Relaxed structures from a DFT study of the etch step (*O)2SiF2 + H2O(g) → (*O)SiF2(OH) + *OH (H2O breaking the Si-O back bond) on α-quartz SiO2(0001) with 9.7 geminal silanols per nm²

They can include metastable forms and reference structures, such as a clean host or a free molecule. Learned potentials proposed many of the starting structures, and made any amorphous part.

A slab (F2H26O82Si35), relaxed in r2SCAN+rVV10 with the first 56 atoms held:
145
Lattice="12.8783 0 0 -6.4392 11.153 0 0 0 25" pbc="T T F"
O 4.898 0.035 6
H 0.004 0.703 6.009
O 0.299 1.628 6
H 8.283 2.296 6.009
O 8.578 3.221 6
H 3.683 3.89 6.009
O 3.978 4.815 6
H -0.916 5.483 6.009
O -0.621 6.408 6
H 7.363 7.076 6.009
O 7.658 8.001 6
H 2.764 8.669 6.009
O 3.058 9.595 6
H -1.836 10.263 6.009
H 6.634 0.006 6.192
H 2.035 1.599 6.192
H 10.314 3.192 6.192
H 5.714 4.786 6.192
H 1.115 6.379 6.192
H -3.484 7.972 6.192
H 4.794 9.565 6.192
O 7.541 0.274 6.441
O 2.942 1.867 6.441
O -1.658 3.46 6.441
O 6.621 5.053 6.441
O 2.022 6.647 6.441
O -2.578 8.24 6.441
O 5.701 9.833 6.441
Si 4.106 0.968 7.098
Si -0.493 2.562 7.098
Si 7.786 4.155 7.098
Si 3.187 5.748 7.098
Si -1.413 7.341 7.098
Si 6.866 8.935 7.098
Si 2.267 10.528 7.098
O 9.677 0.513 7.697
O 5.077 2.107 7.697
O 0.478 3.7 7.697
O 8.757 5.293 7.697
O 4.157 6.887 7.697
O -0.442 8.48 7.697
O -5.042 10.073 7.697
O -0.869 1.538 8.291
O 7.41 3.131 8.291
O 2.81 4.724 8.291
O -1.789 6.317 8.291
O 6.49 7.911 8.291
O 1.891 9.504 8.291
O -2.709 11.097 8.291
Si 10.744 0.739 8.89
Si 6.144 2.333 8.89
Si 1.545 3.926 8.89
Si -3.054 5.519 8.89
Si 5.225 7.113 8.89
Si 0.625 8.706 8.89
Si -3.974 10.299 8.89
O 6.637 0.912 9.468
O 2.03 2.513 9.496
O 10.296 4.104 9.494
O 5.699 5.692 9.481
O 1.084 7.287 9.497
O -3.501 8.882 9.488
O 4.787 10.473 9.478
O 10.053 1.572 10.087
O 5.472 3.162 10.101
O 0.854 4.761 10.089
O 9.144 6.366 10.095
O 4.541 7.947 10.092
O -0.061 9.54 10.089
O -4.649 11.133 10.097
Si 1.735 1.474 10.697
Si 10.013 3.063 10.7
Si 5.431 4.661 10.696
Si 0.812 6.25 10.707
Si -3.77 7.858 10.709
Si 4.494 9.444 10.688
Si -0.098 11.037 10.676
O 4.872 0.117 11.304
O 0.272 1.675 11.341
O 3.033 9.673 11.335
O 8.556 3.279 11.36
O 3.97 4.859 11.355
O -0.63 6.458 11.408
O 7.671 8.103 11.407
O 7.447 0.107 11.83
O -1.73 3.277 11.829
O 6.567 4.908 11.818
O 1.961 6.476 11.822
O -2.623 8.102 11.825
O 5.619 9.674 11.825
O 2.855 1.689 11.852
Si 4.184 1.012 12.454
Si -0.434 2.582 12.482
Si 7.866 4.221 12.484
Si 3.264 5.79 12.472
Si -1.349 7.396 12.517
Si 6.904 8.999 12.515
Si 2.334 10.6 12.464
O 9.807 0.572 12.962
O 5.233 2.095 13.008
O 0.642 3.678 12.976
O 8.949 5.3 12.991
O 4.326 6.882 12.985
O -0.286 8.498 13.034
O -4.963 10.148 13.061
O 3.781 0.082 13.728
O -0.843 1.702 13.771
O 7.405 3.372 13.779
O 2.819 4.93 13.77
O -1.828 6.595 13.831
O 6.47 8.136 13.801
O 1.927 9.726 13.765
Si -3.93 10.417 14.247
Si 10.756 0.832 14.262
Si 6.176 2.455 14.281
Si 1.549 4.061 14.258
Si -3 5.572 14.306
Si 5.239 7.209 14.291
Si 0.703 8.813 14.278
O -2.103 4.313 14.816
O 6.001 5.946 14.949
O 1.428 7.533 14.947
F -3.383 9.098 14.91
O 4.954 10.673 14.915
O 6.94 1.209 14.971
O 2.286 2.802 14.985
H 10.361 3.481 15.126
H 1.001 6.672 15.137
H 6.546 0.345 15.194
H -0.338 4.758 15.206
H 5.586 5.096 15.187
H 4.513 9.84 15.152
H 8.938 1.612 15.307
O 9.896 1.773 15.293
H 4.299 3.144 15.292
O 5.253 3.323 15.316
O 0.622 4.951 15.263
H 8.002 6.199 15.348
H 3.342 7.828 15.293
O 4.293 8.037 15.332
F 1.808 0.074 15.408
H 1.783 2.076 15.369
O -0.13 9.722 15.364
O 8.959 6.153 15.491
H -1.015 9.418 15.589

A slab (F2H28O83Si35), relaxed in r2SCAN+rVV10 with the first 56 atoms held:
148
Lattice="12.8783 0 0 -6.4392 11.153 0 0 0 25" pbc="T T F"
O 4.898 0.035 6
H 0.004 0.703 6.009
O 0.299 1.628 6
H 8.283 2.296 6.009
O 8.578 3.221 6
H 3.683 3.89 6.009
O 3.978 4.815 6
H -0.916 5.483 6.009
O -0.621 6.408 6
H 7.363 7.076 6.009
O 7.658 8.001 6
H 2.764 8.669 6.009
O 3.058 9.595 6
H -1.836 10.263 6.009
H 6.634 0.006 6.192
H 2.035 1.599 6.192
H 10.314 3.192 6.192
H 5.714 4.786 6.192
H 1.115 6.379 6.192
H -3.484 7.972 6.192
H 4.794 9.565 6.192
O 7.541 0.274 6.441
O 2.942 1.867 6.441
O -1.658 3.46 6.441
O 6.621 5.053 6.441
O 2.022 6.647 6.441
O -2.578 8.24 6.441
O 5.701 9.833 6.441
Si 4.106 0.968 7.098
Si -0.493 2.562 7.098
Si 7.786 4.155 7.098
Si 3.187 5.748 7.098
Si -1.413 7.341 7.098
Si 6.866 8.935 7.098
Si 2.267 10.528 7.098
O 9.677 0.513 7.697
O 5.077 2.107 7.697
O 0.478 3.7 7.697
O 8.757 5.293 7.697
O 4.157 6.887 7.697
O -0.442 8.48 7.697
O -5.042 10.073 7.697
O -0.869 1.538 8.291
O 7.41 3.131 8.291
O 2.81 4.724 8.291
O -1.789 6.317 8.291
O 6.49 7.911 8.291
O 1.891 9.504 8.291
O -2.709 11.097 8.291
Si 10.744 0.739 8.89
Si 6.144 2.333 8.89
Si 1.545 3.926 8.89
Si -3.054 5.519 8.89
Si 5.225 7.113 8.89
Si 0.625 8.706 8.89
Si -3.974 10.299 8.89
O 6.635 0.91 9.466
O 2.028 2.513 9.498
O 10.296 4.105 9.496
O 5.703 5.697 9.494
O 1.104 7.289 9.487
O -3.495 8.885 9.492
O 4.782 10.471 9.474
O 10.054 1.575 10.087
O 5.474 3.161 10.102
O 0.856 4.765 10.088
O 9.145 6.368 10.097
O 4.525 7.943 10.084
O -0.063 9.536 10.09
O -4.657 11.133 10.092
Si 1.727 1.472 10.697
Si 10.012 3.065 10.702
Si 5.427 4.658 10.701
Si 0.823 6.257 10.699
Si -3.77 7.862 10.712
Si 4.468 9.44 10.678
Si -0.107 11.036 10.673
O 4.859 0.115 11.29
O 0.26 1.676 11.333
O 3.002 9.672 11.311
O 8.558 3.289 11.367
O 3.962 4.85 11.353
O -0.622 6.489 11.38
O 7.666 8.118 11.399
O 7.43 0.111 11.834
O -1.736 3.282 11.836
O 6.554 4.892 11.838
O 1.965 6.475 11.823
O -2.632 8.097 11.84
O 5.58 9.66 11.825
O 2.842 1.68 11.857
Si 4.167 0.988 12.455
Si -0.441 2.575 12.482
Si 7.849 4.198 12.503
Si 3.262 5.78 12.476
Si -1.336 7.406 12.508
Si 6.882 9.01 12.501
Si 2.316 10.59 12.456
O 9.801 0.557 12.948
O 5.209 2.066 13.028
O 0.636 3.667 12.985
O 8.906 5.287 13.049
O 4.337 6.859 12.989
O -5.023 10.198 13.03
O -0.29 8.504 13.054
O 3.76 0.035 13.708
O -0.855 1.691 13.766
O 7.398 3.317 13.779
O 2.814 4.918 13.772
O -1.79 6.536 13.788
O 6.475 8.138 13.791
O 1.923 9.716 13.755
Si 10.745 0.815 14.25
Si -3.972 10.401 14.216
Si 6.162 2.416 14.295
Si 1.553 4.04 14.262
Si -2.971 5.556 14.299
Si 5.254 7.2 14.287
Si 0.702 8.812 14.306
O -2.121 4.285 14.845
F -3.519 9.021 14.816
O 1.442 7.509 14.928
O 4.941 10.66 14.913
O 6.908 1.167 14.994
O 2.298 2.78 14.977
O 6.032 5.95 14.955
H 10.336 3.442 15.118
H 1.001 6.659 15.127
H 4.505 9.821 15.137
H 6.518 0.302 15.237
H -0.332 4.721 15.216
H 5.62 5.096 15.185
H 8.923 1.584 15.299
O 9.879 1.757 15.279
H 4.304 3.144 15.306
O 5.259 3.318 15.322
O 0.626 4.911 15.286
H 3.35 7.813 15.28
O 4.301 8.023 15.328
F 1.806 0.052 15.405
H 1.799 2.049 15.358
H 8.111 6.311 15.399
O -0.09 9.692 15.421
O 9.071 6.241 15.513
H -0.75 9.189 15.954
H -2.568 7.654 16.339
O -1.785 8.057 16.745
H -1.499 7.447 17.428

A slab (F2H28O83Si35), relaxed in r2SCAN+rVV10 with the first 56 atoms held:
148
Lattice="12.8783 0 0 -6.4392 11.153 0 0 0 25" pbc="T T F"
O 4.898 0.035 6
H 0.004 0.703 6.009
O 0.299 1.628 6
H 8.283 2.296 6.009
O 8.578 3.221 6
H 3.683 3.89 6.009
O 3.978 4.815 6
H -0.916 5.483 6.009
O -0.621 6.408 6
H 7.363 7.076 6.009
O 7.658 8.001 6
H 2.764 8.669 6.009
O 3.058 9.595 6
H -1.836 10.263 6.009
H 6.634 0.006 6.192
H 2.035 1.599 6.192
H 10.314 3.192 6.192
H 5.714 4.786 6.192
H 1.115 6.379 6.192
H -3.484 7.972 6.192
H 4.794 9.565 6.192
O 7.541 0.274 6.441
O 2.942 1.867 6.441
O -1.658 3.46 6.441
O 6.621 5.053 6.441
O 2.022 6.647 6.441
O -2.578 8.24 6.441
O 5.701 9.833 6.441
Si 4.106 0.968 7.098
Si -0.493 2.562 7.098
Si 7.786 4.155 7.098
Si 3.187 5.748 7.098
Si -1.413 7.341 7.098
Si 6.866 8.935 7.098
Si 2.267 10.528 7.098
O 9.677 0.513 7.697
O 5.077 2.107 7.697
O 0.478 3.7 7.697
O 8.757 5.293 7.697
O 4.157 6.887 7.697
O -0.442 8.48 7.697
O -5.042 10.073 7.697
O -0.869 1.538 8.291
O 7.41 3.131 8.291
O 2.81 4.724 8.291
O -1.789 6.317 8.291
O 6.49 7.911 8.291
O 1.891 9.504 8.291
O -2.709 11.097 8.291
Si 10.744 0.739 8.89
Si 6.144 2.333 8.89
Si 1.545 3.926 8.89
Si -3.054 5.519 8.89
Si 5.225 7.113 8.89
Si 0.625 8.706 8.89
Si -3.974 10.299 8.89
O 6.638 0.913 9.465
O 2.038 2.517 9.5
O 10.31 4.097 9.467
O 5.682 5.688 9.489
O 1.095 7.301 9.528
O -3.501 8.88 9.483
O 4.795 10.478 9.483
O 10.019 1.561 10.069
O 5.471 3.158 10.104
O 0.849 4.766 10.08
O 9.149 6.362 10.098
O 4.549 7.949 10.096
O -0.07 9.552 10.083
O -4.639 11.138 10.103
Si 1.744 1.481 10.705
Si 9.968 3.058 10.656
Si 5.408 4.656 10.703
Si 0.812 6.244 10.722
Si -3.765 7.857 10.706
Si 4.503 9.446 10.69
Si -0.093 11.047 10.681
O 4.898 0.162 11.343
O 0.27 1.696 11.33
O 8.499 3.314 11.261
O 3.043 9.665 11.34
O 3.944 4.83 11.361
O -0.642 6.453 11.397
O 7.674 8.1 11.398
O 7.47 0.116 11.819
O -1.815 3.238 11.822
O 6.529 4.912 11.84
O -2.619 8.11 11.82
O 5.63 9.677 11.825
O 2.855 1.701 11.868
O 1.942 6.428 11.867
Si -0.484 2.599 12.442
Si 7.858 4.221 12.439
Si 4.191 1.047 12.493
Si 3.233 5.709 12.517
Si -1.352 7.389 12.512
Si 6.904 8.982 12.516
Si 2.347 10.601 12.461
O 0.507 3.785 12.899
O 8.945 5.298 12.941
O 9.832 0.566 12.955
O -0.272 8.475 13.028
O 5.207 2.135 13.1
O 4.29 6.781 13.072
O -4.957 10.116 13.087
O 3.774 0.093 13.744
O 7.477 3.314 13.713
O -0.827 1.718 13.76
O 2.769 4.788 13.777
O -1.845 6.586 13.819
O 6.455 8.094 13.774
O 1.93 9.735 13.763
Si 1.398 4.066 14.215
Si 10.782 0.823 14.253
Si 6.254 2.45 14.312
Si -3.033 5.572 14.276
Si 5.247 7.172 14.325
Si 0.715 8.806 14.269
Si -3.893 10.36 14.25
O -2.145 4.311 14.802
F -3.272 9.029 14.828
O 6.987 1.148 14.935
O 1.801 2.658 14.944
O 1.457 7.544 14.949
O 5.012 10.67 14.886
H 1.093 2.004 15.008
O 6.039 5.95 15.015
H 6.575 0.287 15.137
H 10.32 3.483 15.12
H 1.017 6.684 15.134
H 4.586 9.831 15.138
H -0.404 4.86 15.215
O 0.559 5.048 15.212
H 8.964 1.56 15.316
O 9.919 1.737 15.303
H 5.686 5.064 15.253
H 7.95 6.168 15.319
H 3.373 7.855 15.321
O 4.326 8.053 15.349
O -0.15 9.698 15.348
O 5.535 3.375 15.43
O 8.914 6.162 15.444
H -1.062 9.416 15.475
F -4.577 11.067 15.484
H 4.883 2.959 16.054
H 2.918 2.344 16.296
O 3.665 2.332 16.925
H 3.668 1.462 17.33

A slab (F2H28O83Si35), relaxed in r2SCAN+rVV10 with the first 56 atoms held:
148
Lattice="12.8783 0 0 -6.4392 11.153 0 0 0 25" pbc="T T F"
O 4.898 0.035 6
H 0.004 0.703 6.009
O 0.299 1.628 6
H 8.283 2.296 6.009
O 8.578 3.221 6
H 3.683 3.89 6.009
O 3.978 4.815 6
H -0.916 5.483 6.009
O -0.621 6.408 6
H 7.363 7.076 6.009
O 7.658 8.001 6
H 2.764 8.669 6.009
O 3.058 9.595 6
H -1.836 10.263 6.009
H 6.634 0.006 6.192
H 2.035 1.599 6.192
H 10.314 3.192 6.192
H 5.714 4.786 6.192
H 1.115 6.379 6.192
H -3.484 7.972 6.192
H 4.794 9.565 6.192
O 7.541 0.274 6.441
O 2.942 1.867 6.441
O -1.658 3.46 6.441
O 6.621 5.053 6.441
O 2.022 6.647 6.441
O -2.578 8.24 6.441
O 5.701 9.833 6.441
Si 4.106 0.968 7.098
Si -0.493 2.562 7.098
Si 7.786 4.155 7.098
Si 3.187 5.748 7.098
Si -1.413 7.341 7.098
Si 6.866 8.935 7.098
Si 2.267 10.528 7.098
O 9.677 0.513 7.697
O 5.077 2.107 7.697
O 0.478 3.7 7.697
O 8.757 5.293 7.697
O 4.157 6.887 7.697
O -0.442 8.48 7.697
O -5.042 10.073 7.697
O -0.869 1.538 8.291
O 7.41 3.131 8.291
O 2.81 4.724 8.291
O -1.789 6.317 8.291
O 6.49 7.911 8.291
O 1.891 9.504 8.291
O -2.709 11.097 8.291
Si 10.744 0.739 8.89
Si 6.144 2.333 8.89
Si 1.545 3.926 8.89
Si -3.054 5.519 8.89
Si 5.225 7.113 8.89
Si 0.625 8.706 8.89
Si -3.974 10.299 8.89
O 6.639 0.913 9.47
O 2.031 2.511 9.491
O 10.29 4.1 9.488
O 5.697 5.69 9.478
O 1.09 7.291 9.506
O -3.5 8.88 9.484
O 4.787 10.474 9.481
O 10.051 1.571 10.088
O 5.471 3.161 10.1
O 0.854 4.762 10.088
O 9.144 6.363 10.095
O 4.548 7.947 10.096
O -0.062 9.542 10.088
O -4.648 11.133 10.098
Si 1.737 1.476 10.697
Si 10.009 3.064 10.698
Si 5.426 4.661 10.694
Si 0.812 6.249 10.712
Si -3.769 7.856 10.704
Si 4.498 9.444 10.692
Si -0.097 11.038 10.677
O 4.876 0.122 11.312
O 0.274 1.684 11.339
O 3.036 9.663 11.34
O 8.554 3.278 11.366
O 3.965 4.859 11.352
O -0.635 6.461 11.4
O 7.666 8.097 11.392
O 7.454 0.105 11.829
O 2.859 1.697 11.846
O -1.732 3.287 11.82
O 6.561 4.908 11.817
O 1.953 6.462 11.838
O -2.626 8.102 11.821
O 5.623 9.678 11.831
Si 4.184 1.022 12.456
Si -0.432 2.598 12.474
Si 7.86 4.224 12.483
Si 3.254 5.767 12.486
Si -1.352 7.394 12.513
Si 6.913 8.995 12.506
Si 2.33 10.584 12.467
O 9.813 0.542 12.979
O 5.232 2.109 13.007
O 0.632 3.698 12.975
O 8.937 5.31 12.987
O 4.311 6.863 13.006
O -0.288 8.493 13.034
O -4.938 10.129 13.054
O 3.784 0.103 13.735
O -0.86 1.716 13.755
O 7.398 3.385 13.786
O 2.823 4.884 13.772
O -1.827 6.585 13.822
O 6.472 8.131 13.79
O 1.92 9.721 13.77
Si -3.87 10.339 14.224
Si 10.752 0.854 14.265
Si 6.167 2.468 14.285
Si 1.528 4.054 14.28
Si -3.013 5.582 14.3
Si 5.232 7.224 14.293
Si 0.692 8.811 14.284
F -3.231 8.986 14.727
O -2.127 4.319 14.82
O 6.933 1.221 14.976
O 5.972 5.974 14.997
O 1.42 7.543 14.966
O 4.971 10.747 15.015
O 2.155 2.788 15.066
H 10.326 3.484 15.106
H 1 6.669 15.136
H 6.538 0.356 15.191
H -0.36 4.819 15.17
O 0.6 5.005 15.239
H 5.562 5.113 15.203
H 4.572 9.87 15.175
H 8.924 1.633 15.305
O 9.883 1.8 15.288
H 4.294 3.143 15.329
O 5.245 3.338 15.319
H 7.99 6.215 15.347
H 3.352 7.901 15.292
O 4.302 8.113 15.304
O -0.146 9.731 15.357
O 8.948 6.169 15.485
F -4.552 10.965 15.492
H -1.039 9.434 15.559
H 1.544 2.323 15.687
H -0.019 0.8 16.32
O 0.288 1.639 16.688
H -0.508 2.117 16.938

A slab (F2H28O83Si35), relaxed in r2SCAN+rVV10 with the first 56 atoms held:
148
Lattice="12.8783 0 0 -6.4392 11.153 0 0 0 25" pbc="T T F"
O 4.898 0.035 6
H 0.004 0.703 6.009
O 0.299 1.628 6
H 8.283 2.296 6.009
O 8.578 3.221 6
H 3.683 3.89 6.009
O 3.978 4.815 6
H -0.916 5.483 6.009
O -0.621 6.408 6
H 7.363 7.076 6.009
O 7.658 8.001 6
H 2.764 8.669 6.009
O 3.058 9.595 6
H -1.836 10.263 6.009
H 6.634 0.006 6.192
H 2.035 1.599 6.192
H 10.314 3.192 6.192
H 5.714 4.786 6.192
H 1.115 6.379 6.192
H -3.484 7.972 6.192
H 4.794 9.565 6.192
O 7.541 0.274 6.441
O 2.942 1.867 6.441
O -1.658 3.46 6.441
O 6.621 5.053 6.441
O 2.022 6.647 6.441
O -2.578 8.24 6.441
O 5.701 9.833 6.441
Si 4.106 0.968 7.098
Si -0.493 2.562 7.098
Si 7.786 4.155 7.098
Si 3.187 5.748 7.098
Si -1.413 7.341 7.098
Si 6.866 8.935 7.098
Si 2.267 10.528 7.098
O 9.677 0.513 7.697
O 5.077 2.107 7.697
O 0.478 3.7 7.697
O 8.757 5.293 7.697
O 4.157 6.887 7.697
O -0.442 8.48 7.697
O -5.042 10.073 7.697
O -0.869 1.538 8.291
O 7.41 3.131 8.291
O 2.81 4.724 8.291
O -1.789 6.317 8.291
O 6.49 7.911 8.291
O 1.891 9.504 8.291
O -2.709 11.097 8.291
Si 10.744 0.739 8.89
Si 6.144 2.333 8.89
Si 1.545 3.926 8.89
Si -3.054 5.519 8.89
Si 5.225 7.113 8.89
Si 0.625 8.706 8.89
Si -3.974 10.299 8.89
O 6.628 0.909 9.469
O 2.036 2.528 9.532
O 10.296 4.101 9.488
O 5.696 5.693 9.488
O 1.123 7.297 9.487
O -3.504 8.882 9.494
O 4.787 10.469 9.466
O 10.051 1.575 10.087
O 5.478 3.159 10.108
O 0.846 4.775 10.077
O 9.151 6.361 10.102
O 4.504 7.939 10.072
O -0.062 9.54 10.093
O -4.649 11.143 10.087
Si 1.734 1.47 10.722
Si 10.008 3.067 10.697
Si 5.422 4.66 10.699
Si 0.832 6.263 10.693
Si -3.789 7.854 10.709
Si 4.447 9.436 10.661
Si -0.104 11.04 10.682
O 4.871 0.122 11.323
O 0.262 1.685 11.343
O 2.974 9.696 11.268
O 8.555 3.302 11.361
O 3.959 4.84 11.36
O -0.619 6.529 11.353
O 7.641 8.084 11.385
O 7.432 0.131 11.843
O -1.746 3.289 11.834
O 6.552 4.908 11.827
O 1.963 6.461 11.833
O -2.653 8.113 11.843
O 5.527 9.628 11.832
O 2.848 1.651 11.894
Si 2.333 10.613 12.437
Si 4.164 0.957 12.505
Si -0.446 2.589 12.48
Si 7.848 4.22 12.491
Si 3.259 5.763 12.49
Si -1.327 7.442 12.482
Si 6.871 9.022 12.473
O 9.824 0.57 12.929
H -4.127 10.162 12.862
O -5.083 10.264 12.909
O 0.608 3.71 12.969
O 8.902 5.312 13.035
O 4.336 6.839 13.004
O -0.289 8.548 13.035
O 5.17 2.029 13.149
O 1.963 9.721 13.732
O -2.69 11.051 13.679
O -0.871 1.748 13.789
O 7.384 3.348 13.764
O 2.81 4.889 13.78
O -1.756 6.562 13.765
O 6.469 8.17 13.783
Si 10.709 0.893 14.263
Si 6.186 2.442 14.345
Si 1.522 4.043 14.258
Si -3.037 5.724 14.29
Si 5.253 7.237 14.286
Si 0.745 8.811 14.263
O 1.477 7.494 14.852
O 7.001 1.219 15.023
O 2.191 2.746 14.979
O 6.052 6.012 14.984
O 4.837 10.774 15.038
O -2.355 4.497 15.086
H 1.033 6.653 15.088
H 4.454 9.888 15.145
O 9.816 1.905 15.196
H 10.152 3.589 15.168
H 5.655 5.156 15.23
O -3.894 6.76 15.229
Si -3.063 10.747 15.215
H 6.621 0.372 15.317
H 8.871 1.675 15.268
H 1.626 2.038 15.309
H -0.339 4.793 15.271
O 0.622 4.954 15.277
H 8.026 6.6 15.263
H 3.342 7.844 15.257
O 4.289 8.07 15.306
O 5.332 3.367 15.39
O -0.013 9.681 15.418
H 4.396 3.142 15.485
H -3.303 8.423 15.47
F 1.906 0.034 15.567
O -2.762 9.23 15.622
H -0.861 9.325 15.732
F 4.316 0.503 16.103

A slab (F2H28O83Si35), relaxed in r2SCAN+rVV10 with the first 56 atoms held:
148
Lattice="12.8783 0 0 -6.4392 11.153 0 0 0 25" pbc="T T F"
O 4.898 0.035 6
H 0.004 0.703 6.009
O 0.299 1.628 6
H 8.283 2.296 6.009
O 8.578 3.221 6
H 3.683 3.89 6.009
O 3.978 4.815 6
H -0.916 5.483 6.009
O -0.621 6.408 6
H 7.363 7.076 6.009
O 7.658 8.001 6
H 2.764 8.669 6.009
O 3.058 9.595 6
H -1.836 10.263 6.009
H 6.634 0.006 6.192
H 2.035 1.599 6.192
H 10.314 3.192 6.192
H 5.714 4.786 6.192
H 1.115 6.379 6.192
H -3.484 7.972 6.192
H 4.794 9.565 6.192
O 7.541 0.274 6.441
O 2.942 1.867 6.441
O -1.658 3.46 6.441
O 6.621 5.053 6.441
O 2.022 6.647 6.441
O -2.578 8.24 6.441
O 5.701 9.833 6.441
Si 4.106 0.968 7.098
Si -0.493 2.562 7.098
Si 7.786 4.155 7.098
Si 3.187 5.748 7.098
Si -1.413 7.341 7.098
Si 6.866 8.935 7.098
Si 2.267 10.528 7.098
O 9.677 0.513 7.697
O 5.077 2.107 7.697
O 0.478 3.7 7.697
O 8.757 5.293 7.697
O 4.157 6.887 7.697
O -0.442 8.48 7.697
O -5.042 10.073 7.697
O -0.869 1.538 8.291
O 7.41 3.131 8.291
O 2.81 4.724 8.291
O -1.789 6.317 8.291
O 6.49 7.911 8.291
O 1.891 9.504 8.291
O -2.709 11.097 8.291
Si 10.744 0.739 8.89
Si 6.144 2.333 8.89
Si 1.545 3.926 8.89
Si -3.054 5.519 8.89
Si 5.225 7.113 8.89
Si 0.625 8.706 8.89
Si -3.974 10.299 8.89
O 6.635 0.913 9.47
O 2.043 2.522 9.511
O 10.3 4.102 9.486
O 5.703 5.694 9.483
O 1.083 7.288 9.497
O -3.499 8.88 9.484
O 4.782 10.468 9.472
O 10.057 1.572 10.089
O 5.473 3.161 10.103
O 0.846 4.768 10.085
O 9.15 6.36 10.099
O 4.508 7.937 10.075
O -0.054 9.546 10.094
O -4.636 11.138 10.099
Si 1.748 1.477 10.711
Si 10.019 3.066 10.696
Si 5.428 4.662 10.696
Si 0.809 6.255 10.71
Si -3.776 7.854 10.702
Si 4.455 9.433 10.669
Si -0.09 11.043 10.685
O 4.887 0.127 11.331
O 0.279 1.692 11.333
O 2.986 9.677 11.292
O 8.56 3.284 11.352
O 3.968 4.861 11.357
O -0.628 6.49 11.416
O 7.653 8.092 11.375
O 7.453 0.133 11.84
O -1.726 3.288 11.824
O 6.563 4.904 11.819
O 1.961 6.478 11.822
O -2.64 8.118 11.829
O 5.548 9.627 11.831
O 2.865 1.675 11.875
Si 4.187 0.997 12.492
Si -0.421 2.603 12.472
Si 7.868 4.223 12.476
Si 3.264 5.795 12.476
Si -1.356 7.423 12.526
Si 6.877 8.996 12.478
Si 2.338 10.599 12.452
H -4.117 10.138 12.818
O 9.848 0.536 12.954
O 0.653 3.7 12.966
O 8.944 5.307 12.982
O 4.327 6.886 12.986
O -5.064 10.22 12.973
O 5.205 2.074 13.106
O -0.305 8.527 13.063
O 1.937 9.721 13.749
O -2.676 11.125 13.69
O -0.83 1.731 13.767
O 7.416 3.366 13.768
O 2.824 4.941 13.777
O -1.841 6.612 13.831
O 6.484 8.138 13.781
Si 10.791 0.831 14.25
Si 6.205 2.464 14.328
Si 1.553 4.072 14.26
Si -3.017 5.591 14.301
Si 5.252 7.222 14.281
Si 0.718 8.817 14.289
O -2.127 4.33 14.822
O 1.435 7.524 14.935
O 5.064 10.696 14.9
O 6.997 1.226 15.003
O 2.267 2.82 15.004
O 6.007 5.966 14.957
H -5.447 10.98 15.021
H 10.342 3.497 15.13
H 1.01 6.656 15.113
H 4.634 9.855 15.141
H -0.342 4.78 15.198
O 0.617 4.976 15.249
H 5.603 5.11 15.197
Si -3.207 10.933 15.197
H 6.6 0.386 15.294
H 8.949 1.57 15.294
O 9.908 1.734 15.29
H 1.759 2.062 15.337
H 7.977 6.216 15.333
H 3.373 7.876 15.297
O 4.324 8.083 15.316
H 4.386 3.15 15.441
O 5.327 3.371 15.369
O -0.048 9.737 15.412
O 1.721 0.212 15.532
O 8.937 6.196 15.47
F -2.931 9.422 15.565
H -0.807 9.345 15.856
F 4.145 0.649 16.146
